Relaxed structures from a DFT study of C substituting for Si at the Σ11 (113)[1-10] symmetric tilt grain boundary in fluorite CoSi2

They can include metastable forms and reference structures, such as a clean host or a free molecule. Learned potentials proposed many of the starting structures, and made any amorphous part.

A periodic cell (CCo60Si119), relaxed in r2SCAN with the first 26 atoms held:
180
Lattice="9.3966 6.233 0 -5.638 6.233 0 0 0 24.167" pbc="T T T"
Si -1.751 3.025 0.036
Si 1.753 2.995 0.038
Si 3.632 9.229 0.038
Si 0.128 9.258 0.036
Si -3.774 4.719 1.103
Si 3.744 4.719 1.103
Si 0.012 4.784 1.135
Si 1.891 11.017 1.135
Si -1.89 6.442 1.382
Si 5.627 6.442 1.382
Si 0.009 0.153 1.489
Si 1.889 6.386 1.489
Si 1.903 6.186 22.574
Si 3.783 12.419 22.574
Si -1.891 6.326 22.694
Si 5.626 6.326 22.694
Co -0.003 2.228 22.853
Co 1.876 8.461 22.853
Si -3.765 4.527 23.04
Si 3.752 4.527 23.04
Si -0.001 4.692 23.037
Si 1.878 10.925 23.037
Co -3.831 6.83 24.094
Co 3.687 6.83 24.094
Co 0.06 6.886 24.142
Co 7.578 6.886 24.142
Co -1.873 4.109 2.037
Co 5.645 4.109 2.036
Co 1.869 4.044 2.057
Co 3.749 10.277 2.061
Si 1.882 1.764 2.296
Si -0.003 8.031 2.293
Si 3.762 7.998 2.3
Si 7.518 8.03 2.294
Si -0.011 3.488 3.302
Si 3.767 3.485 3.283
Si 1.867 9.722 3.303
Si 5.648 9.721 3.289
Co -0.002 1.207 3.493
Co -1.877 7.435 3.461
Co 1.872 7.441 3.493
Co 5.646 7.437 3.465
Si -1.877 5.189 4.069
Si 1.875 5.183 4.062
Si 5.64 5.191 4.069
Si 3.758 11.416 4.063
Si -3.753 6.872 4.74
Si 3.763 6.87 4.731
Si -0.011 6.883 4.762
Si 7.516 6.885 4.766
Co -3.756 4.619 5.275
Co -0.002 4.625 5.282
Co 3.758 4.617 5.265
Co 1.878 10.86 5.285
Si 0.002 2.316 5.573
Si -1.88 8.543 5.562
Si 1.863 8.549 5.572
Si 5.654 8.542 5.566
Si -1.88 4.047 6.468
Si 1.879 4.034 6.456
Si 5.633 4.046 6.458
Si 3.76 10.28 6.454
Co 3.755 7.965 6.734
Co 1.881 1.729 6.75
Co -0.021 7.978 6.793
Co 7.534 7.98 6.8
Si -3.758 5.718 7.282
Si 0.004 5.721 7.279
Si 3.746 5.718 7.262
Si 7.534 5.721 7.289
Si 0.025 1.175 8.016
Si -1.902 7.409 8.019
Si 1.878 7.402 7.961
Si 5.631 7.397 7.955
Co 1.877 5.145 8.533
Co -1.874 5.167 8.543
Co 5.625 5.157 8.527
Co 3.776 11.395 8.552
Si 1.88 2.82 8.728
Si 3.766 9.068 8.687
Si -1.853 2.876 8.778
Si -0.038 9.106 8.765
Si -3.67 4.564 9.732
Si -0.073 4.604 9.724
Si 3.824 4.571 9.711
Si 1.811 10.844 9.7
Co 1.884 8.541 9.998
Co 5.627 8.47 10.004
Co 0.088 2.301 10.095
Co -1.973 8.491 10.105
Si 1.849 6.277 10.508
Si 5.649 6.128 10.624
Si -5.573 6.267 10.577
Si -1.923 6.16 10.653
Co 1.885 4.006 10.814
Co 3.744 10.182 10.765
Si 3.756 7.773 10.949
Si -0.014 7.926 10.961
Si 7.536 7.883 10.951
Si 1.882 1.573 11.421
Co -3.808 5.442 12.001
Co 7.59 5.625 12.015
Co 0.059 5.664 12.017
Si 0.021 3.344 12.101
Si 3.743 3.317 12.102
Co 3.721 5.619 12.069
Si 5.56 9.38 12.104
Si 1.973 9.467 12.117
Si 3.745 7.715 13.226
Si 7.574 7.746 13.189
Si -0.038 7.766 13.198
C 1.861 1.903 13.299
Si -1.949 6.053 13.425
Si 5.66 6.04 13.467
Si 3.841 12.34 13.518
Si 1.861 6.107 13.568
Co -2.018 8.365 14.035
Co 0.124 2.195 14.052
Co 5.655 8.35 14.118
Co 1.861 8.432 14.136
Si -3.757 4.45 14.312
Si -0.017 4.507 14.35
Si 1.894 10.735 14.335
Si 3.749 4.463 14.37
Si -1.843 2.754 15.324
Si 1.885 2.755 15.337
Si -0.057 8.983 15.335
Si 3.773 8.99 15.36
Co -1.892 5.037 15.504
Co 5.63 5.022 15.523
Co 3.774 11.275 15.533
Co 1.874 5.028 15.555
Si 0.015 1.055 16.085
Si -1.897 7.278 16.093
Si 1.875 7.286 16.125
Si 5.639 7.271 16.136
Si -3.751 5.58 16.811
Si -0.016 5.597 16.79
Si 3.761 5.586 16.82
Si 7.518 5.593 16.782
Co 1.881 1.609 17.313
Co -0.022 7.848 17.309
Co 3.759 7.843 17.335
Co 7.534 7.85 17.304
Si -1.885 3.924 17.61
Si 1.881 3.916 17.626
Si 5.63 3.922 17.621
Si 3.766 10.154 17.617
Si 0.005 2.19 18.499
Si -1.885 8.418 18.512
Si 1.868 8.421 18.499
Si 5.651 8.414 18.51
Co -3.756 4.48 18.837
Co -0.004 4.501 18.798
Co 3.758 4.483 18.843
Co 1.881 10.733 18.793
Si -3.767 6.739 19.318
Si 0.002 6.747 19.317
Si 3.749 6.741 19.33
Si 7.528 6.746 19.312
Si -1.874 5.051 20.033
Si 1.871 5.054 20.029
Si 5.646 5.052 20.03
Si 3.755 11.284 20.027
Co 0.002 1.07 20.581
Co -1.881 7.29 20.58
Co 1.874 7.304 20.583
Co 5.644 7.289 20.58
Si 3.763 3.349 20.819
Si -0.008 3.387 20.751
Si 1.872 9.621 20.751
Si 5.644 9.582 20.816
Si 1.95 1.623 21.76
Si -0.081 7.879 21.776
Si 3.83 7.857 21.755
Si 7.44 7.878 21.775
Co 1.849 3.909 22.078
Co -1.854 3.96 22.093
Co 5.663 3.96 22.092
Co 3.729 10.142 22.077

A slab (CCo60Si119, net moment 1.2 μB), relaxed in r2SCAN with the first 26 atoms held:
180
Lattice="9.3966 6.233 0 -5.638 6.233 0 0 0 36.9" pbc="T T F"
Si 1.898 6.158 16.86
Si 3.777 12.391 16.86
Si -1.894 6.297 16.988
Si 5.623 6.297 16.988
Co -0.006 2.196 17.152
Co 1.874 8.429 17.152
Si -3.769 4.502 17.34
Si 3.748 4.502 17.34
Si -0.004 4.662 17.339
Si 1.875 10.895 17.339
Co -3.834 6.801 18.39
Co 3.683 6.801 18.39
Co 0.057 6.857 18.439
Co 7.574 6.857 18.439
Si -1.757 2.994 18.504
Si 1.75 2.966 18.503
Si 0.123 9.226 18.504
Si 3.63 9.199 18.503
Si -3.775 4.689 19.567
Si 3.742 4.689 19.567
Si 0.009 4.753 19.599
Si 1.889 10.986 19.599
Si -1.894 6.41 19.857
Si 5.624 6.41 19.857
Si 0.006 0.122 19.954
Si 1.886 6.355 19.954
Si 1.633 9.672 6.526
Si -0.271 3.393 6.571
Co -0.081 5.75 6.842
Si -0.051 8.076 7.223
Si 1.527 1.911 7.253
Si 3.366 8.127 7.275
Si 7.475 7.869 7.368
Co 7.544 5.248 7.841
Si 5.462 6.075 7.887
Si 0.051 0.26 7.985
Si -1.96 6.086 7.977
Si 1.774 6.542 7.985
Co -2.088 8.325 8.273
Co 5.389 8.288 8.276
Si -3.77 4.388 8.663
Si 3.772 4.432 8.654
Si 0.108 4.68 8.731
Co -0.241 2.503 8.789
Co 1.622 9.082 8.754
C 2.053 10.735 9.497
Si -2.253 2.666 9.626
Si 1.848 2.849 9.617
Si -0.377 8.87 9.629
Si 3.722 9.008 9.643
Co 3.8 11.317 9.832
Co 5.841 4.82 9.851
Co -1.839 4.877 9.937
Co 1.984 5.191 9.858
Si -1.97 7.181 10.348
Si 5.585 7.158 10.341
Si 1.83 7.397 10.417
Si 0.007 1.039 10.479
Si 3.853 5.531 11.116
Si -3.746 5.556 11.14
Si 0.026 5.587 11.131
Si 7.567 5.574 11.186
Co 1.878 1.624 11.601
Co -0.095 7.816 11.595
Co 3.765 7.809 11.586
Co 7.452 7.791 11.593
Si 1.905 3.936 11.919
Si -1.894 3.845 12.002
Si 5.624 3.852 11.996
Si 3.799 10.111 11.964
Si -0.032 2.154 12.808
Si -1.914 8.406 12.844
Si 1.849 8.374 12.8
Si 5.617 8.394 12.832
Co 0.009 4.455 13.104
Co 3.769 4.472 13.15
Co 1.895 10.683 13.112
Co -3.761 4.467 13.161
Si -3.769 6.727 13.612
Si -0.009 6.707 13.611
Si 3.743 6.724 13.613
Si 7.515 6.71 13.639
Si -1.873 5.028 14.349
Si 1.874 5.027 14.333
Si 5.65 5.025 14.352
Si 3.752 11.26 14.354
Co -0.01 1.046 14.874
Co -1.882 7.266 14.884
Co 1.86 7.278 14.873
Co 5.633 7.266 14.88
Si 3.762 3.326 15.125
Si -0.007 3.358 15.062
Si 1.874 9.586 15.065
Si 5.641 9.555 15.13
Si 1.945 1.595 16.057
Si 3.82 7.827 16.051
Si -0.085 7.851 16.079
Si 7.433 7.851 16.079
Co -1.856 3.93 16.394
Co 1.848 3.881 16.378
Co 5.66 3.929 16.396
Co 3.726 10.109 16.385
Co 1.869 4.015 20.517
Co -1.876 4.079 20.498
Co 5.64 4.079 20.498
Co 3.748 10.248 20.517
Si 1.878 1.737 20.759
Si -0.006 7.999 20.757
Si 3.758 7.97 20.758
Si 7.511 8 20.757
Si -0.013 3.453 21.745
Si 3.764 3.459 21.744
Si 1.866 9.686 21.745
Si 5.643 9.692 21.744
Co -1.882 7.415 21.931
Co 1.875 7.413 21.949
Co 5.635 7.415 21.93
Co -0.004 1.18 21.95
Si -1.888 5.171 22.52
Si 1.876 5.164 22.509
Si 5.629 5.171 22.52
Si 3.756 11.397 22.509
Si -3.758 6.849 23.203
Si 3.759 6.849 23.203
Si -0.007 6.861 23.221
Si 7.51 6.861 23.22
Co -3.765 4.593 23.724
Co -0.002 4.601 23.704
Co 3.752 4.593 23.724
Co 1.877 10.834 23.704
Si -0.01 2.302 24.013
Si -1.892 8.521 24.029
Si 1.869 8.535 24.013
Si 5.625 8.521 24.029
Si -1.875 4.027 24.889
Si 1.868 4.009 24.887
Si 5.642 4.028 24.89
Si 3.747 10.242 24.886
Co 1.843 1.705 25.224
Co 3.722 7.938 25.224
Co 0.011 7.976 25.238
Co 7.529 7.976 25.238
Si -3.771 5.705 25.711
Si 0.032 5.729 25.675
Si 3.747 5.705 25.711
Si 7.55 5.728 25.675
Si -1.886 7.408 26.418
Si 5.631 7.408 26.418
Si -0.024 1.167 26.505
Si 1.855 7.4 26.505
Co 1.841 5.126 26.946
Co -1.816 5.177 26.904
Co 5.702 5.177 26.904
Co 3.72 11.359 26.946
Si 1.808 2.824 27.175
Si -1.876 2.875 27.232
Si 0.003 9.108 27.231
Si 3.687 9.057 27.175
Si -3.682 4.613 28.012
Si 3.836 4.613 28.012
Si -0.068 4.551 28.166
Si 1.811 10.784 28.166
Co -1.945 8.6 28.337
Co 5.572 8.6 28.337
Co -0.043 2.299 28.575
Co 1.836 8.532 28.575
Si 0.01 0.061 28.932
Si -1.862 6.331 28.938
Si 1.889 6.294 28.932
Si 5.655 6.332 28.938
Co 1.912 3.968 29.23
Co 3.791 10.201 29.23
Si 1.91 1.695 29.649
Si -0.125 8.047 29.569
Si 7.393 8.047 29.569
Si 3.79 7.928 29.65
Co -3.762 5.688 29.964
Co 3.755 5.688 29.964
Si 3.922 3.505 30.415
Si 5.801 9.738 30.415

A slab (CCo60Si119, net moment 1.2 μB), relaxed in r2SCAN with the first 26 atoms held:
180
Lattice="9.3966 6.233 0 -5.638 6.233 0 0 0 36.9" pbc="T T F"
Si 1.898 6.158 16.86
Si 3.777 12.391 16.86
Si -1.894 6.297 16.988
Si 5.623 6.297 16.988
Co -0.006 2.196 17.152
Co 1.874 8.429 17.152
Si -3.769 4.502 17.34
Si 3.748 4.502 17.34
Si -0.004 4.662 17.339
Si 1.875 10.895 17.339
Co -3.834 6.801 18.39
Co 3.683 6.801 18.39
Co 0.057 6.857 18.439
Co 7.574 6.857 18.439
Si -1.757 2.994 18.504
Si 1.75 2.966 18.503
Si 0.123 9.226 18.504
Si 3.63 9.199 18.503
Si -3.775 4.689 19.567
Si 3.742 4.689 19.567
Si 0.009 4.753 19.599
Si 1.889 10.986 19.599
Si -1.894 6.41 19.857
Si 5.624 6.41 19.857
Si 0.006 0.122 19.954
Si 1.886 6.355 19.954
Si -0.018 3.216 6.505
Co 7.725 5.446 6.912
Co 0 5.481 6.856
Si 3.83 8.81 7.011
C 2.284 9.875 7.022
Si 7.659 7.829 7.217
Si 1.768 1.732 7.297
Si -0.027 7.685 7.31
Si -1.841 6.115 7.981
Si 1.867 6.09 7.994
Si 5.848 6.159 7.962
Si -5.54 6.211 8.075
Co 1.913 8.418 8.193
Co 5.608 8.416 8.217
Co -1.895 8.384 8.298
Co 0 2.184 8.653
Si -3.8 4.419 8.75
Si 3.716 4.419 8.664
Si 0.013 4.427 8.816
Si 1.901 10.643 8.86
Si -0.004 8.962 9.529
Si -1.972 2.724 9.579
Si 1.936 2.759 9.648
Si 3.778 8.927 9.616
Co -1.932 5.002 9.931
Co 5.617 4.999 9.884
Co 1.895 5.021 10.007
Co 3.761 11.185 10.028
Si -1.888 7.282 10.348
Si 1.879 7.293 10.312
Si 5.619 7.279 10.311
Si -0.006 0.961 10.502
Si -0.025 5.59 11.13
Si -3.758 5.564 11.199
Si 3.779 5.553 11.157
Si 7.487 5.581 11.159
Co 0.003 7.849 11.545
Co 1.902 1.589 11.63
Co 3.755 7.813 11.579
Co 7.466 7.826 11.594
Si 5.621 3.884 11.948
Si -1.905 3.871 11.968
Si 1.895 3.867 11.994
Si 3.766 10.084 12.014
Si -0.019 2.164 12.799
Si -1.857 8.395 12.814
Si 1.871 8.39 12.785
Si 5.617 8.387 12.823
Co -0.01 4.47 13.112
Co 1.864 10.696 13.127
Co -3.761 4.444 13.199
Co 3.765 4.45 13.179
Si -3.765 6.71 13.63
Si 0.007 6.728 13.579
Si 3.747 6.714 13.601
Si 7.51 6.718 13.615
Si 1.867 5.029 14.338
Si -1.874 5.027 14.351
Si 5.638 5.027 14.352
Si 3.74 11.259 14.351
Co -0.011 1.049 14.874
Co -1.87 7.263 14.873
Co 1.873 7.279 14.871
Co 5.63 7.261 14.882
Si 3.764 3.312 15.135
Si -0.01 3.358 15.061
Si 5.64 9.541 15.145
Si 1.869 9.583 15.065
Si 1.948 1.595 16.051
Si -0.077 7.847 16.071
Si 3.821 7.826 16.056
Si 7.433 7.849 16.074
Co -1.855 3.928 16.4
Co 1.846 3.879 16.379
Co 5.661 3.928 16.402
Co 3.724 10.111 16.387
Co 1.869 4.016 20.518
Co -1.876 4.078 20.499
Co 5.641 4.079 20.499
Co 3.748 10.249 20.518
Si 1.878 1.738 20.759
Si -0.006 8 20.757
Si 3.758 7.971 20.759
Si 7.511 8 20.758
Si -0.013 3.453 21.746
Si 3.764 3.459 21.744
Si 1.866 9.686 21.745
Si 5.643 9.693 21.745
Co -0.004 1.18 21.95
Co -1.882 7.415 21.931
Co 1.876 7.413 21.95
Co 5.636 7.415 21.93
Si -1.888 5.171 22.52
Si 1.877 5.164 22.509
Si 5.63 5.171 22.52
Si 3.756 11.397 22.509
Si -3.758 6.849 23.203
Si 3.76 6.849 23.203
Si -0.007 6.862 23.22
Si 7.511 6.862 23.221
Co -3.765 4.594 23.724
Co -0.001 4.602 23.704
Co 3.752 4.594 23.724
Co 1.878 10.835 23.704
Si -0.01 2.302 24.013
Si -1.891 8.521 24.029
Si 1.87 8.535 24.013
Si 5.626 8.521 24.03
Si -1.874 4.028 24.89
Si 1.869 4.01 24.887
Si 5.643 4.028 24.89
Si 3.748 10.243 24.887
Co 1.843 1.705 25.224
Co 3.723 7.938 25.224
Co 0.012 7.976 25.238
Co 7.529 7.976 25.238
Si -3.77 5.705 25.711
Si 0.033 5.729 25.675
Si 3.747 5.706 25.711
Si 7.55 5.729 25.675
Si -1.886 7.408 26.418
Si 5.631 7.408 26.418
Si -0.024 1.167 26.505
Si 1.855 7.4 26.505
Co 1.842 5.126 26.946
Co -1.815 5.177 26.904
Co 5.702 5.177 26.904
Co 3.721 11.359 26.947
Si 1.808 2.824 27.175
Si -1.876 2.876 27.232
Si 0.004 9.109 27.232
Si 3.688 9.057 27.175
Si -3.681 4.613 28.012
Si 3.836 4.613 28.012
Si -0.068 4.551 28.167
Si 1.812 10.784 28.167
Co -1.944 8.6 28.337
Co 5.573 8.599 28.337
Co -0.043 2.299 28.575
Co 1.837 8.532 28.575
Si 0.01 0.061 28.933
Si -1.862 6.331 28.938
Si 1.89 6.294 28.933
Si 5.655 6.331 28.938
Co 1.912 3.968 29.229
Co 3.792 10.201 29.229
Si 1.911 1.695 29.65
Si -0.124 8.047 29.569
Si 7.393 8.047 29.57
Si 3.79 7.928 29.65
Co -3.762 5.688 29.964
Co 3.756 5.688 29.964
Si 3.922 3.505 30.415
Si 5.802 9.738 30.415

A slab (CCo60Si119, net moment 1.5 μB), relaxed in r2SCAN with the first 26 atoms held:
180
Lattice="9.3966 6.233 0 -5.638 6.233 0 0 0 36.9" pbc="T T F"
Si 1.898 6.158 16.86
Si 3.777 12.391 16.86
Si -1.894 6.297 16.988
Si 5.623 6.297 16.988
Co -0.006 2.196 17.152
Co 1.874 8.429 17.152
Si -3.769 4.502 17.34
Si 3.748 4.502 17.34
Si -0.004 4.662 17.339
Si 1.875 10.895 17.339
Co -3.834 6.801 18.39
Co 3.683 6.801 18.39
Co 0.057 6.857 18.439
Co 7.574 6.857 18.439
Si -1.757 2.994 18.504
Si 1.75 2.966 18.503
Si 0.123 9.226 18.504
Si 3.63 9.199 18.503
Si -3.775 4.689 19.567
Si 3.742 4.689 19.567
Si 0.009 4.753 19.599
Si 1.889 10.986 19.599
Si -1.894 6.41 19.857
Si 5.624 6.41 19.857
Si 0.006 0.122 19.954
Si 1.886 6.355 19.954
Si -0.045 3.308 6.503
Si 1.834 9.541 6.502
Co 0.043 5.592 6.836
Co 7.56 5.592 6.836
Si 0.108 7.9 7.226
Si 7.625 7.9 7.226
Si 1.733 1.738 7.258
Si 3.613 7.971 7.258
Si -1.783 6.137 7.972
Si 5.734 6.137 7.973
Si -5.604 6.227 7.971
Si 1.913 6.227 7.971
Co -1.922 8.365 8.243
Co 5.595 8.365 8.243
Co -0.018 2.237 8.615
Co 1.861 8.47 8.614
Si -3.781 4.382 8.699
Si 3.736 4.382 8.698
Si 0.026 4.478 8.771
Si 1.905 10.71 8.771
Si -1.976 2.722 9.588
Si 1.931 2.734 9.623
Si -0.096 8.955 9.588
Si 3.809 8.967 9.624
Co -1.923 5.003 9.905
Co 1.917 5.004 9.946
Co 5.595 5.003 9.906
Co 3.797 11.236 9.946
Si -1.897 7.275 10.334
Si 5.621 7.275 10.335
Si -0.006 0.995 10.457
Si 1.873 7.229 10.457
Si -0.017 5.571 11.12
Si 7.501 5.571 11.121
Si -3.75 5.572 11.176
Si 3.768 5.572 11.176
Co 1.9 1.593 11.616
Co -0.039 7.818 11.599
Co 3.779 7.825 11.616
Co 7.478 7.818 11.599
Si -1.896 3.873 11.955
Si 1.89 3.88 11.966
Si 5.622 3.873 11.956
Si 3.769 10.113 11.967
Si -0.014 2.16 12.794
Si -1.883 8.397 12.834
Si 1.866 8.393 12.794
Si 5.634 8.397 12.834
Co -0.008 4.466 13.11
Co 1.871 10.699 13.111
Co -3.758 4.452 13.177
Co 3.759 4.452 13.177
Si -3.767 6.714 13.621
Si 0 6.715 13.613
Si 3.751 6.714 13.621
Si 7.517 6.715 13.614
Si -1.875 5.024 14.346
Si 1.865 5.026 14.338
Si 5.642 5.024 14.346
Si 3.744 11.259 14.338
Co -0.007 1.048 14.874
Co -1.88 7.261 14.885
Co 1.872 7.281 14.874
Co 5.638 7.261 14.885
Si 3.762 3.315 15.136
Si -0.011 3.357 15.059
Si 5.642 9.548 15.136
Si 1.869 9.59 15.059
Si 1.946 1.595 16.057
Si 3.825 7.828 16.058
Si -0.081 7.85 16.076
Si 7.436 7.85 16.075
Co -1.856 3.929 16.399
Co 1.845 3.879 16.381
Co 5.661 3.929 16.4
Co 3.724 10.113 16.38
Co 1.868 4.014 20.516
Co -1.877 4.077 20.499
Co 5.642 4.08 20.5
Co 3.748 10.249 20.517
Si 1.876 1.737 20.76
Si -0.002 8.001 20.758
Si 3.758 7.971 20.763
Si 7.507 7.999 20.759
Si -0.012 3.447 21.739
Si 3.766 3.457 21.739
Si 5.64 9.691 21.748
Si 1.868 9.692 21.756
Co -1.879 7.413 21.927
Co 5.634 7.413 21.936
Co -0.009 1.176 21.951
Co 1.878 7.415 21.955
Si -1.891 5.169 22.519
Si 1.879 5.166 22.502
Si 5.638 5.171 22.525
Si 3.755 11.392 22.511
Si -3.756 6.845 23.188
Si -0.004 6.857 23.214
Si 3.76 6.859 23.227
Si 7.505 6.86 23.226
Co -3.771 4.591 23.731
Co -0.001 4.595 23.696
Co 3.754 4.596 23.716
Co 1.888 10.834 23.727
Si -0.009 2.295 24.01
Si -1.882 8.519 24.018
Si 1.869 8.532 24.021
Si 5.618 8.52 24.034
Si -1.871 4.018 24.879
Si 1.874 4 24.861
Si 5.635 4.008 24.876
Si 3.75 10.271 24.933
Co 1.865 1.693 25.211
Co 0.008 7.963 25.242
Co 7.51 7.979 25.245
Co 3.721 7.969 25.261
Si -3.746 5.697 25.696
Si 0.05 5.715 25.665
Si 3.727 5.715 25.702
Si 7.536 5.725 25.692
Si -0.029 1.162 26.407
Si -1.869 7.376 26.416
Si 1.853 7.365 26.504
Si 5.626 7.418 26.453
Co -1.752 5.11 26.927
Co 5.656 5.161 26.875
Co 1.838 5.065 26.956
Co 3.725 11.446 27.027
Si 1.802 2.787 27.141
Si -0.057 9.077 27.24
Si 3.702 9.057 27.216
Si -1.825 2.825 27.251
Si -3.699 4.584 27.915
Si 3.833 4.609 28.027
Si 1.76 10.713 28.085
Si -0.038 4.399 28.189
Co -2.041 8.572 28.412
Co 5.616 8.633 28.423
Co 1.791 8.483 28.529
Co 0.117 2.026 28.601
Si -1.924 6.329 28.858
Si 5.693 6.36 28.903
C 1.934 1.707 28.985
Si 1.933 6.247 28.965
Si 8.653 6.178 29.225
Co 3.76 10.193 29.233
Co 1.914 3.904 29.281
Co -4.142 6.148 29.446
Si 3.748 7.928 29.633
Si -0.155 7.952 29.572
Si 7.421 8.266 29.637
Co 3.84 5.692 29.962
Si 4.106 3.555 30.382
Si 5.757 10.228 30.369

A slab (CCo60Si119, net moment 1.2 μB), relaxed in r2SCAN with the first 26 atoms held:
180
Lattice="9.3966 6.233 0 -5.638 6.233 0 0 0 36.9" pbc="T T F"
Si 1.898 6.158 16.86
Si 3.777 12.391 16.86
Si -1.894 6.297 16.988
Si 5.623 6.297 16.988
Co -0.006 2.196 17.152
Co 1.874 8.429 17.152
Si -3.769 4.502 17.34
Si 3.748 4.502 17.34
Si -0.004 4.662 17.339
Si 1.875 10.895 17.339
Co -3.834 6.801 18.39
Co 3.683 6.801 18.39
Co 0.057 6.857 18.439
Co 7.574 6.857 18.439
Si -1.757 2.994 18.504
Si 1.75 2.966 18.503
Si 0.123 9.226 18.504
Si 3.63 9.199 18.503
Si -3.775 4.689 19.567
Si 3.742 4.689 19.567
Si 0.009 4.753 19.599
Si 1.889 10.986 19.599
Si -1.894 6.41 19.857
Si 5.624 6.41 19.857
Si 0.006 0.122 19.954
Si 1.886 6.355 19.954
Si 1.803 9.557 6.445
Si -0.753 3.731 6.704
Co 7.508 5.556 6.857
Si 7.542 7.804 7.234
Si 0.078 8.003 7.172
Si 3.697 8.175 7.238
Co -0.663 5.819 7.412
Si -2.796 6.188 7.782
C 1.919 1.634 7.906
Si 5.619 6.06 7.971
Si 3.7 12.284 8.01
Si 1.567 6.209 8.112
Co 0.182 2.108 8.263
Co -1.896 8.279 8.286
Co 5.615 8.367 8.291
Co 1.894 8.379 8.507
Si 3.775 4.356 8.688
Si -3.911 4.333 8.772
Si 1.842 10.647 8.81
Si 0.051 4.328 8.903
Si -1.879 2.683 9.529
Si 1.954 2.706 9.61
Si -0.038 8.953 9.607
Si 3.748 8.938 9.666
Co -1.916 5.045 9.766
Co 1.918 4.944 9.944
Co 5.58 4.986 9.977
Co 3.722 11.227 10.018
Si 5.621 7.261 10.343
Si -0.008 1.019 10.388
Si -1.857 7.256 10.392
Si 1.891 7.232 10.46
Si -3.757 5.565 11.14
Si -0.021 5.568 11.129
Si 3.745 5.562 11.188
Si 7.47 5.582 11.158
Co 1.884 1.593 11.58
Co -0.018 7.808 11.611
Co 3.779 7.814 11.642
Co 7.509 7.857 11.55
Si -1.898 3.906 11.889
Si 1.89 3.865 11.995
Si 5.62 3.858 11.991
Si 3.756 10.092 12.005
Si -0.009 2.158 12.786
Si -1.887 8.386 12.825
Si 1.871 8.391 12.812
Si 5.652 8.394 12.815
Co -3.743 4.457 13.148
Co -0.022 4.467 13.099
Co 1.867 10.697 13.141
Co 3.748 4.442 13.195
Si -3.768 6.72 13.602
Si -0.003 6.715 13.627
Si 3.756 6.705 13.635
Si 7.521 6.73 13.585
Si -1.876 5.026 14.344
Si 1.853 5.025 14.344
Si 3.755 11.264 14.336
Si 5.638 5.031 14.359
Co -0.004 1.05 14.871
Co -1.886 7.26 14.886
Co 1.87 7.274 14.88
Co 5.648 7.268 14.881
Si 3.76 3.306 15.145
Si -0.015 3.357 15.053
Si 1.868 9.584 15.074
Si 5.646 9.554 15.124
Si 1.941 1.595 16.056
Si -0.084 7.848 16.077
Si 3.828 7.83 16.053
Si 7.44 7.852 16.072
Co -1.856 3.931 16.398
Co 1.843 3.88 16.381
Co 5.659 3.928 16.403
Co 3.728 10.115 16.378
Co 1.868 4.015 20.518
Co -1.877 4.078 20.499
Co 5.641 4.078 20.499
Co 3.748 10.249 20.517
Si 1.879 1.738 20.759
Si -0.006 7.999 20.758
Si 3.758 7.971 20.759
Si 7.512 7.999 20.758
Si -0.013 3.453 21.746
Si 3.764 3.459 21.744
Si 1.866 9.686 21.745
Si 5.643 9.692 21.744
Co -0.003 1.18 21.95
Co -1.881 7.415 21.93
Co 1.876 7.413 21.95
Co 5.636 7.414 21.93
Si -1.887 5.171 22.52
Si 1.877 5.163 22.509
Si 5.63 5.17 22.52
Si 3.756 11.396 22.509
Si -3.757 6.848 23.203
Si 3.76 6.848 23.203
Si -0.006 6.861 23.221
Si 7.511 6.861 23.22
Co -3.765 4.593 23.724
Co -0.001 4.601 23.704
Co 3.753 4.593 23.724
Co 1.878 10.834 23.704
Si -0.01 2.301 24.013
Si -1.891 8.521 24.029
Si 1.87 8.534 24.013
Si 5.626 8.521 24.029
Si -1.874 4.027 24.89
Si 1.869 4.009 24.887
Si 5.643 4.027 24.89
Si 3.748 10.242 24.887
Co 1.844 1.704 25.224
Co 3.723 7.938 25.224
Co 0.012 7.976 25.238
Co 7.529 7.976 25.238
Si -3.77 5.705 25.711
Si 0.033 5.728 25.675
Si 3.747 5.705 25.711
Si 7.55 5.728 25.675
Si -1.886 7.408 26.418
Si 5.632 7.407 26.418
Si -0.024 1.167 26.505
Si 1.855 7.4 26.505
Co 1.842 5.126 26.946
Co -1.815 5.177 26.904
Co 5.702 5.177 26.904
Co 3.721 11.359 26.946
Si 1.808 2.824 27.175
Si -1.876 2.875 27.232
Si 0.004 9.108 27.232
Si 3.688 9.057 27.175
Si -3.681 4.613 28.012
Si 3.836 4.613 28.012
Si -0.067 4.551 28.167
Si 1.812 10.784 28.167
Co -1.944 8.599 28.337
Co 5.573 8.599 28.337
Co -0.043 2.299 28.575
Co 1.837 8.532 28.575
Si 0.011 0.061 28.933
Si -1.862 6.331 28.938
Si 1.89 6.294 28.933
Si 5.656 6.331 28.938
Co 1.913 3.967 29.229
Co 3.792 10.2 29.229
Si 1.911 1.695 29.65
Si 3.791 7.927 29.65
Si -0.124 8.046 29.569
Si 7.393 8.046 29.569
Co -3.761 5.688 29.964
Co 3.756 5.687 29.964
Si 3.923 3.505 30.415
Si 5.802 9.738 30.415
